Relaxed crystal structures

NaPtGe (Pnma), relaxed in r2SCAN:
{"group": "Pnma", "cell": {"a": 7.38, "b": 4.288, "c": 6.903}, "sites": [["Na", "4c", 0.0047, 0.25, 0.1615], ["Pt", "4c", 0.3552, 0.25, 0.9297], ["Ge", "4c", 0.1926, 0.25, 0.6159]]}

LiPtGe (P63/mmc), relaxed in r2SCAN:
{"group": "P6_3/mmc", "cell": {"a": 4.324, "c": 5.47}, "sites": [["Li", "2a", 0, 0, 0], ["Pt", "2c", "1/3", "2/3", 0.25], ["Ge", "2d", "1/3", "2/3", 0.75]]}

KPtGe (Pnma), relaxed in r2SCAN:
{"group": "Pnma", "cell": {"a": 8.001, "b": 4.565, "c": 6.933}, "sites": [["K", "4c", 0.0053, 0.25, 0.144], ["Pt", "4c", 0.3417, 0.25, 0.898], ["Ge", "4c", 0.1605, 0.25, 0.5907]]}

PtAlGe (Pnma), relaxed in PBEsol:
{"group": "Pnma", "cell": {"a": 8.42, "b": 4.216, "c": 5.838}, "sites": [["Al", "4c", 0.3797, 0.25, -0.0086], ["Pt", "4c", 0.1211, 0.25, 0.2419], ["Ge", "4c", 0.3649, 0.25, 0.4933]]}

PtGaGe (Pnma), relaxed in PBEsol:
{"group": "Pnma", "cell": {"a": 8.366, "b": 4.236, "c": 5.959}, "sites": [["Ga", "4c", 0.3816, 0.25, -0.0085], ["Pt", "4c", 0.1247, 0.25, 0.2407], ["Ge", "4c", 0.3686, 0.25, 0.4964]]}

PtZnGe (Pnma), relaxed in PBEsol:
{"group": "Pnma", "cell": {"a": 8.423, "b": 4.171, "c": 5.86}, "sites": [["Zn", "4c", 0.3903, 0.25, -0.0109], ["Pt", "4c", 0.1242, 0.25, 0.2242], ["Ge", "4c", 0.3608, 0.25, 0.4839]]}

MgPtGe (Pnma), relaxed in r2SCAN:
{"group": "Pnma", "cell": {"a": 8.551, "b": 4.415, "c": 5.883}, "sites": [["Mg", "4c", 0.3762, 0.25, -0.0197], ["Pt", "4c", 0.1181, 0.25, 0.224], ["Ge", "4c", 0.363, 0.25, 0.4865]]}

MgPtGe (Pnma), relaxed in PBEsol:
{"group": "Pnma", "cell": {"a": 8.546, "b": 4.382, "c": 5.895}, "sites": [["Mg", "4c", 0.3778, 0.25, -0.0195], ["Pt", "4c", 0.1189, 0.25, 0.2215], ["Ge", "4c", 0.3622, 0.25, 0.4853]]}
